Relaxed structures: Pnma NiGe(001) on P2/c ScTaO4(010)

4 cells of NiGe(001) on 3 of ScTaO4(010), with [010] along [101]; the film is strained by +3.7% and −2.6% in the plane and −0.4% along its normal. The learned potential PET-MAD placed the film on the substrate, for up to three pairs of terminations. DFT then relaxed up to 6 Å on each side of the interface, with the rest of the substrate held and the rest of the film rigid, and the same atoms of each slab alone.

The interface (32 Ge, 32 Ni, 96 O, 24 Sc and 24 Ta atoms), relaxed in r2SCAN+rVV10:
208
Lattice="-4.6735 5.1068 0 -9.7366 -5.1068 0 0 0 48" pbc="T T F"
O -8.445 -2.82 7.298
O -10.849 0.28 7.298
O -6.046 0.28 7.298
O -1.242 0.28 7.298
O -8.315 2.287 7.298
O -3.511 2.287 7.298
Sc -9.647 -1.269 7.907
Sc -4.843 -1.269 7.907
Sc -4.713 3.837 7.907
Ta -7.312 -3.825 8.385
Ta -7.182 1.281 8.385
Ta -2.379 1.281 8.385
O -10.997 -2.278 8.918
O -6.194 -2.278 8.918
O -13.099 -0.264 8.922
O -8.296 -0.264 8.922
O -3.493 -0.264 8.922
O -6.064 2.829 8.918
O -8.347 -2.838 10.069
O -10.941 0.292 10.072
O -6.137 0.292 10.072
O -1.334 0.292 10.072
O -8.217 2.269 10.069
O -3.414 2.269 10.069
Ta -12.041 -1.275 10.53
Ta -7.237 -1.275 10.53
Ta -2.434 -1.275 10.53
Sc -9.704 -3.831 11.289
Sc -9.574 1.276 11.289
Sc -4.771 1.276 11.289
O -10.798 -2.083 11.686
O -5.994 -2.083 11.686
O -13.287 -0.47 11.687
O -8.484 -0.47 11.687
O -3.68 -0.47 11.687
O -5.864 3.024 11.686
O -8.549 -3.035 12.963
O -10.729 0.482 12.963
O -5.926 0.482 12.963
O -1.123 0.482 12.963
O -8.419 2.072 12.963
O -3.616 2.072 12.963
Sc -9.639 -1.277 13.319
Sc -4.836 -1.277 13.319
Sc -4.706 3.83 13.319
Ta -7.302 -3.83 14.143
Ta -7.173 1.277 14.143
Ta -2.369 1.277 14.143
O -11.017 -2.226 14.552
O -6.214 -2.226 14.552
O -13.064 -0.328 14.552
O -8.261 -0.328 14.552
O -3.458 -0.328 14.552
O -6.084 2.881 14.552
O -8.326 -2.881 15.749
O -10.952 0.328 15.749
O -6.149 0.328 15.749
O -1.346 0.328 15.749
O -8.196 2.226 15.749
O -3.393 2.226 15.749
Ta -12.041 -1.277 16.158
Ta -7.237 -1.277 16.158
Ta -2.434 -1.277 16.158
Sc -9.704 -3.83 16.982
Sc -9.574 1.277 16.982
Sc -4.771 1.277 16.982
O -10.794 -2.072 17.338
O -5.991 -2.072 17.338
O -13.288 -0.482 17.338
O -8.484 -0.482 17.338
O -3.681 -0.482 17.338
O -5.861 3.035 17.338
O -8.549 -3.035 18.639
O -10.729 0.482 18.639
O -5.926 0.482 18.639
O -1.123 0.482 18.639
O -8.419 2.072 18.639
O -3.616 2.072 18.639
Sc -9.639 -1.277 18.994
Sc -4.836 -1.277 18.994
Sc -4.706 3.83 18.994
Ta -7.302 -3.83 19.819
Ta -7.173 1.277 19.819
Ta -2.369 1.277 19.819
O -11.017 -2.226 20.227
O -6.214 -2.226 20.227
O -13.064 -0.328 20.227
O -8.261 -0.328 20.227
O -3.458 -0.328 20.227
O -6.084 2.881 20.227
O -8.326 -2.881 21.424
O -10.952 0.328 21.424
O -6.149 0.328 21.424
O -1.346 0.328 21.424
O -8.196 2.226 21.424
O -3.393 2.226 21.424
Ta -12.041 -1.277 21.833
Ta -7.237 -1.277 21.833
Ta -2.434 -1.277 21.833
Sc -9.704 -3.83 22.658
Sc -9.574 1.277 22.658
Sc -4.771 1.277 22.658
O -10.794 -2.072 23.013
O -5.991 -2.072 23.013
O -13.288 -0.482 23.013
O -8.484 -0.482 23.013
O -3.681 -0.482 23.013
O -5.861 3.035 23.013
O -8.562 -3.023 24.307
O -10.739 0.471 24.304
O -5.92 0.463 24.317
O -1.13 0.502 24.32
O -8.409 2.047 24.31
O -3.63 2.074 24.337
Sc -4.807 -1.28 24.648
Sc -9.65 -1.279 24.68
Sc -4.731 3.832 24.654
Ta -2.397 1.248 25.512
Ta -11.998 1.257 25.466
Ta -7.149 1.285 25.495
O -6.21 -2.239 25.843
O -3.421 -0.362 25.835
O -11.044 -2.218 25.916
O -13.088 -0.322 25.867
O -8.264 -0.329 25.941
O -6.088 2.874 25.86
O -8.336 -2.866 27.096
O -10.971 0.337 27.076
O -6.078 0.311 27.131
O -1.323 0.345 27.127
O -8.198 2.176 27.104
O -3.42 2.192 27.195
Ta -7.128 -1.313 27.434
Ta -12.098 -1.293 27.483
Ta -7.076 3.807 27.544
Sc -9.511 1.119 28.188
Sc -9.782 -3.688 28.276
Sc -4.792 1.232 28.528
O -5.973 -2.288 28.584
O -13.337 -0.357 28.648
O -3.639 -0.437 28.572
O -10.852 -1.948 28.678
O -8.268 -0.459 28.723
O -5.968 2.896 28.697
Ge -5.228 -1.997 30.453
Ge -13.577 -0.783 30.555
Ge -7.791 -0.001 30.593
Ge -1.912 1.127 30.584
Ni -11.411 -1.595 31.046
Ni -7.745 2.377 31.023
Ni -5.567 0.163 31.13
Ni -9.407 -3.665 31.25
Ni -9.783 0.934 31.439
Ni -3.807 2.138 31.408
Ni -7.157 -2.032 31.743
Ni -5.83 4.372 31.802
Ge -9.421 -1.488 32.125
Ge -3.505 -0.471 32.127
Ge -11.971 0.725 32.14
Ge -5.921 2.07 32.389
Ge -12.197 -2.101 33.232
Ge -8.498 1.807 33.287
Ge -9.827 -4.54 33.427
Ge -6.109 -0.715 33.359
Ni -6.085 -3.164 33.885
Ni -2.375 0.627 33.913
Ni -8.387 -0.612 33.984
Ni -4.696 3.266 33.951
Ni -12.538 -0.037 34.486
Ni -10.294 -2.471 34.55
Ni -4.205 -1.238 34.553
Ni -6.572 1.327 34.587
Ge -7.978 -2.656 35.162
Ge -10.293 -0.051 35.184
Ge -4.258 1.213 35.178
Ge -6.604 3.762 35.203
Ge -5.369 -2.442 36.183
Ge -7.706 0.111 36.183
Ge -1.669 1.388 36.183
Ge -4.006 3.941 36.183
Ni -9.123 -3.828 36.801
Ni -11.46 -1.275 36.801
Ni -5.423 0.002 36.801
Ni -7.76 2.555 36.801
Ni -7.253 -1.9 37.455
Ni -1.216 -0.623 37.455
Ni -9.589 0.653 37.455
Ni -3.553 1.93 37.455
Ge -9.536 -1.77 38.005
Ge -3.5 -0.494 38.005
Ge -11.873 0.783 38.005
Ge -5.836 2.06 38.005
Ge -9.793 -4.556 39.12
Ge -12.13 -2.002 39.12
Ge -6.093 -0.725 39.12
Ge -8.43 1.828 39.12
Ni -6.026 -3.137 39.627
Ni -8.363 -0.584 39.627
Ni -2.326 0.693 39.627
Ni -4.663 3.246 39.627
Ni -10.158 -2.456 40.212
Ni -4.122 -1.179 40.212
Ni -12.495 0.097 40.212
Ni -6.458 1.374 40.212
Ge -7.944 -2.66 40.74
Ge -10.281 -0.107 40.74
Ge -4.244 1.17 40.74
Ge -6.581 3.723 40.74

The strained slab of Pnma NiGe(001) alone (32 Ge and 32 Ni atoms), relaxed in r2SCAN+rVV10:
64
Lattice="-4.6735 5.1068 0 -9.7366 -5.1068 0 0 0 24" pbc="T T F"
Ge -5.14 -2.118 6.801
Ge -13.531 -0.828 6.828
Ge -7.869 -0.001 6.96
Ge -1.92 1.2 7.05
Ni -7.726 2.344 7.513
Ni -9.407 -3.716 7.634
Ni -11.434 -1.559 7.568
Ni -5.62 0.078 7.57
Ni -7.097 -2.108 8.045
Ni -9.784 0.896 8.006
Ni -3.772 2.18 8.006
Ni -5.783 4.312 8.087
Ge -9.379 -1.555 8.488
Ge -3.507 -0.495 8.477
Ge -12.011 0.67 8.603
Ge -5.904 2.024 8.789
Ge -12.21 -2.027 9.734
Ge -6.147 -0.777 9.72
Ge -8.509 1.841 9.719
Ge -9.863 -4.585 9.768
Ni -6.106 -3.182 10.312
Ni -8.42 -0.577 10.336
Ni -2.41 0.648 10.275
Ni -4.725 3.252 10.354
Ni -10.287 -2.513 10.942
Ni -4.24 -1.223 10.965
Ni -12.599 0.038 10.963
Ni -6.582 1.301 10.969
Ge -7.996 -2.623 11.568
Ge -10.324 -0.076 11.577
Ge -4.281 1.203 11.577
Ge -6.637 3.769 11.589
Ge -5.403 -2.436 12.579
Ge -7.74 0.117 12.579
Ge -1.703 1.394 12.579
Ge -4.04 3.947 12.579
Ni -9.157 -3.823 13.197
Ni -11.493 -1.269 13.197
Ni -5.457 0.007 13.197
Ni -7.793 2.561 13.197
Ni -7.286 -1.894 13.851
Ni -1.25 -0.618 13.851
Ni -9.623 0.659 13.851
Ni -3.587 1.936 13.851
Ge -9.57 -1.764 14.401
Ge -3.533 -0.488 14.401
Ge -11.907 0.789 14.401
Ge -5.87 2.066 14.401
Ge -9.827 -4.55 15.516
Ge -12.164 -1.996 15.516
Ge -6.127 -0.72 15.516
Ge -8.464 1.834 15.516
Ni -6.06 -3.131 16.023
Ni -8.396 -0.578 16.023
Ni -2.36 0.699 16.023
Ni -4.696 3.252 16.023
Ni -10.192 -2.45 16.608
Ni -4.155 -1.173 16.608
Ni -12.529 0.103 16.608
Ni -6.492 1.38 16.608
Ge -7.978 -2.655 17.136
Ge -10.315 -0.101 17.136
Ge -4.278 1.175 17.136
Ge -6.615 3.729 17.136
